Relaxed structures: I4/mmm In(101) on P4/mbm V3B2(110)

5 cells of In(101) on 2 of V3B2(110), with [1-3-1] along [001]; the film is strained by +4.7% and −3.0% in the plane and −0.8% along its normal. The learned potential PET-MAD placed the film on the substrate, for up to three pairs of terminations. DFT then relaxed up to 6 Å on each side of the interface, with the rest of the substrate held and the rest of the film rigid, and the same atoms of each slab alone.

The interface (B24In25V36), relaxed in r2SCAN+rVV10:
85
Lattice="-6.0051 0 0 -3.0025 -8.0583 0 0 0 38.4" pbc="T T F"
B -6.003 -6.043 7.325
B -3.001 -6.043 7.325
V -7.505 -7.452 7.995
V -4.503 -7.452 7.995
V -7.507 -4.631 7.995
V -4.505 -4.631 7.995
B -6.004 -2.902 8.153
B -3.002 -2.902 8.153
B -6.004 -1.127 8.152
B -3.002 -1.127 8.152
B -6.006 -6.043 9.006
B -3.003 -6.043 9.006
V -4.503 -2.014 9.415
V -1.5 -2.014 9.415
V -6.005 -8.047 10.055
V -3.002 -8.047 10.055
V -6.005 -4.041 10.056
V -3.003 -4.041 10.056
V -7.507 -6.044 10.647
V -4.504 -6.044 10.647
B -6.005 -2.014 11.163
B -3.002 -2.014 11.163
B -6.006 -6.943 12.07
B -3.003 -6.943 12.07
B -6.006 -5.145 12.069
B -3.003 -5.145 12.069
V -4.503 -3.45 12.067
V -1.501 -3.45 12.067
V -4.504 -0.578 12.068
V -1.502 -0.578 12.068
B -6.005 -2.015 12.952
B -3.003 -2.015 12.952
V -7.508 -6.044 13.513
V -4.506 -6.044 13.514
V -6.009 -8.054 14.088
V -3.004 -8.055 14.087
V -6.005 -4.035 14.088
V -3.002 -4.034 14.086
V -4.506 -2.016 14.632
V -1.503 -2.015 14.63
B -6.01 -6.044 15.234
B -3.006 -6.045 15.223
V -7.506 -7.475 16.114
V -4.515 -7.475 16.115
V -7.505 -4.613 16.115
V -4.513 -4.614 16.114
B -6.008 -2.933 16.082
B -3.005 -2.927 16.072
B -6.005 -1.104 16.071
B -3.004 -1.098 16.083
B -3.01 -6.045 17.017
B -6.018 -6.045 17.065
V -4.503 -2.018 17.348
V -1.501 -2.014 17.345
V -5.993 -3.949 18.223
V -3.008 -3.941 18.177
V -6.012 -0.092 18.176
V -2.985 -0.082 18.224
V -7.577 -6.051 18.626
V -4.472 -6.042 18.618
In -1.487 -2.181 20.056
In -4.484 -1.855 20.063
In -3.347 -7.558 20.864
In -6.08 -5.988 20.912
In -3.258 -4.568 20.872
In -1.677 -2.737 23.05
In -4.679 -1.27 23.052
In -5.045 -7.699 23.349
In -8.02 -6.052 23.338
In -5.024 -4.351 23.35
In -7.225 -7.63 25.92
In -4.223 -6.018 25.92
In -7.225 -4.407 25.92
In -4.223 -2.795 25.92
In -1.22 -1.183 25.92
In -3.05 -7.66 28.525
In -6.052 -6.048 28.525
In -3.05 -4.437 28.525
In -6.052 -2.825 28.525
In -3.05 -1.213 28.525
In -4.832 -7.665 31.206
In -7.835 -6.054 31.206
In -4.832 -4.442 31.206
In -1.83 -2.83 31.206
In -4.832 -1.219 31.206

The strained slab of I4/mmm In(101) alone (In25), relaxed in r2SCAN+rVV10:
25
Lattice="-6.0051 0 0 -3.0025 -8.0583 0 0 0 24" pbc="T T F"
In -3.032 -7.58 6.738
In -6.036 -5.969 6.738
In -3.03 -4.357 6.738
In -6.03 -2.746 6.735
In -3.029 -1.134 6.734
In -4.926 -7.658 9.401
In -7.929 -6.047 9.402
In -4.926 -4.435 9.4
In -1.921 -2.823 9.399
In -4.925 -1.212 9.399
In -6.808 -7.647 11.998
In -3.805 -6.035 11.998
In -6.808 -4.424 11.998
In -3.805 -2.812 11.998
In -0.803 -1.2 11.998
In -8.637 -7.677 14.603
In -5.635 -6.065 14.603
In -2.632 -4.453 14.603
In -5.635 -2.842 14.603
In -2.632 -1.23 14.603
In -4.415 -7.682 17.285
In -7.418 -6.071 17.285
In -4.415 -4.459 17.285
In -1.412 -2.847 17.285
In -4.415 -1.236 17.285

The interface (B24In25V36), relaxed in r2SCAN+rVV10:
85
Lattice="-6.0051 0 0 -3.0025 -8.0583 0 0 0 38.4" pbc="T T F"
V -6.012 -4.079 7.091
V -3.009 -4.079 7.091
V -4.505 -2.162 7.691
V -1.503 -2.162 7.691
B -6.003 -5.966 8.213
B -3.001 -5.966 8.213
V -7.505 -7.4 8.925
V -4.502 -7.4 8.925
V -7.506 -4.585 9.049
V -4.503 -4.585 9.049
B -6.006 -2.918 9.025
B -3.003 -2.918 9.025
B -6.006 -1.123 8.953
B -3.003 -1.123 8.953
B -6.004 -6.055 9.931
B -3.002 -6.055 9.931
V -4.504 -2.004 10.439
V -1.502 -2.004 10.439
V -6.004 -8.055 10.962
V -3.002 -8.055 10.962
V -6.005 -4.016 11.044
V -3.003 -4.016 11.044
V -7.506 -6.05 11.602
V -4.504 -6.05 11.602
B -6.005 -1.999 12.125
B -3.003 -1.999 12.125
B -6.005 -6.937 13.016
B -3.002 -6.937 13.016
B -6.005 -5.15 13.016
B -3.003 -5.15 13.016
V -4.504 -3.452 13.016
V -1.501 -3.452 13.016
V -4.504 -0.577 13.016
V -1.501 -0.577 13.016
B -6.006 -2.002 13.906
B -3.003 -2 13.906
V -7.503 -6.041 14.449
V -4.503 -6.04 14.447
V -6.009 -4.023 15.024
V -2.996 -4.016 15.02
V -6.003 -8.048 15.061
V -3.002 -8.048 15.052
V -4.506 -2.009 15.593
V -1.5 -2.014 15.595
B -6.005 -6.046 16.133
B -2.994 -6.03 16.109
V -4.477 -7.432 17.049
V -7.504 -4.589 17.049
V -4.506 -4.578 17.03
B -6.009 -2.903 17.026
B -2.998 -2.902 17.041
B -6.024 -1.122 17.036
B -2.989 -1.133 17.025
V -7.521 -7.437 17.069
B -3.034 -5.948 17.818
B -5.974 -5.963 17.872
V -4.515 -2.016 18.334
V -1.485 -2.097 18.397
V -5.899 -3.875 19.093
V -3.166 -3.897 19.076
In -5.711 -8.028 19.585
In -7.782 -6.162 19.801
In -4.566 -5.569 21.001
In -4.669 -2.109 21.079
In -1.538 -3.259 21.245
In -6.106 -7.964 22.738
In -2.929 -6.564 23.312
In -6.254 -4.945 23.515
In -6.553 -1.514 23.527
In -3.466 -3.329 23.577
In -5.559 -6.558 26.049
In -2.557 -4.947 26.049
In -5.559 -3.335 26.049
In -2.557 -1.723 26.049
In -5.559 -0.112 26.049
In -7.389 -6.528 28.653
In -4.387 -4.917 28.653
In -1.384 -3.305 28.653
In -4.387 -1.694 28.653
In -1.384 -0.082 28.653
In -3.167 -6.523 31.335
In -6.169 -4.911 31.335
In -3.167 -3.3 31.335
In -6.169 -1.688 31.335
In -3.167 -0.076 31.335

The interface (B24In25V36), relaxed in r2SCAN+rVV10:
85
Lattice="-6.0051 0 0 -3.0025 -8.0583 0 0 0 38.4" pbc="T T F"
V -7.506 -6.04 7.434
V -4.504 -6.04 7.434
V -6.006 -8.044 7.787
V -3.003 -8.044 7.787
V -6.004 -4.04 7.786
V -3.002 -4.04 7.786
V -4.504 -2.015 8.489
V -1.502 -2.015 8.489
B -6.005 -6.042 8.993
B -3.003 -6.042 8.993
B -6.006 -2.916 9.832
B -3.003 -2.916 9.832
B -6.006 -1.115 9.831
B -3.003 -1.115 9.831
V -7.506 -7.488 9.869
V -4.503 -7.488 9.869
V -7.506 -4.6 9.872
V -4.503 -4.6 9.872
B -6.005 -6.044 10.771
B -3.002 -6.044 10.771
V -4.504 -2.014 11.3
V -1.501 -2.014 11.3
V -6.005 -4.023 11.876
V -3.002 -4.023 11.876
V -6.004 -0.006 11.874
V -3.002 -0.006 11.874
V -7.507 -6.044 12.456
V -4.504 -6.044 12.456
B -6.005 -2.015 12.985
B -3.003 -2.015 12.985
B -6.004 -6.943 13.881
B -3.003 -6.941 13.879
B -6.006 -5.147 13.881
B -3.002 -5.148 13.88
V -4.505 -3.448 13.885
V -1.502 -3.447 13.884
V -4.503 -0.583 13.885
V -1.5 -0.584 13.884
B -6.003 -2.016 14.775
B -3.005 -2.016 14.776
V -7.506 -6.048 15.314
V -4.503 -6.043 15.315
V -9.003 -8.047 15.888
V -6.008 -8.05 15.896
V -6.002 -4.044 15.895
V -3.006 -4.043 15.89
V -4.502 -2.018 16.494
V -1.503 -2.017 16.5
B -6.004 -6.049 16.978
B -3 -6.044 16.97
B -6.066 -2.895 17.826
B -2.953 -2.9 17.832
B -6.055 -1.136 17.813
B -2.944 -1.14 17.845
V -7.514 -7.477 17.909
V -4.496 -7.45 17.883
V -7.506 -4.644 17.885
V -4.497 -4.618 17.909
B -6.003 -6.055 18.68
B -3.003 -6.043 18.673
In -4.551 -2.021 19.535
In -5.9 -7.823 20.331
In -6.065 -4.371 20.377
In -2.925 -4.301 20.402
In -3.045 -7.716 20.451
In -5.977 -1.52 23.023
In -2.919 -6.221 23.113
In -2.967 -2.963 23.114
In -6.046 -7.871 23.235
In -5.889 -4.716 23.243
In -7.888 -7.872 25.759
In -4.886 -6.26 25.759
In -1.883 -4.648 25.759
In -4.886 -3.037 25.759
In -1.883 -1.425 25.759
In -3.713 -7.901 28.364
In -6.715 -6.29 28.364
In -3.713 -4.678 28.364
In -6.715 -3.066 28.364
In -3.713 -1.455 28.364
In -5.495 -7.907 31.045
In -2.493 -6.295 31.045
In -5.495 -4.684 31.045
In -2.493 -3.072 31.045
In -5.495 -1.46 31.045
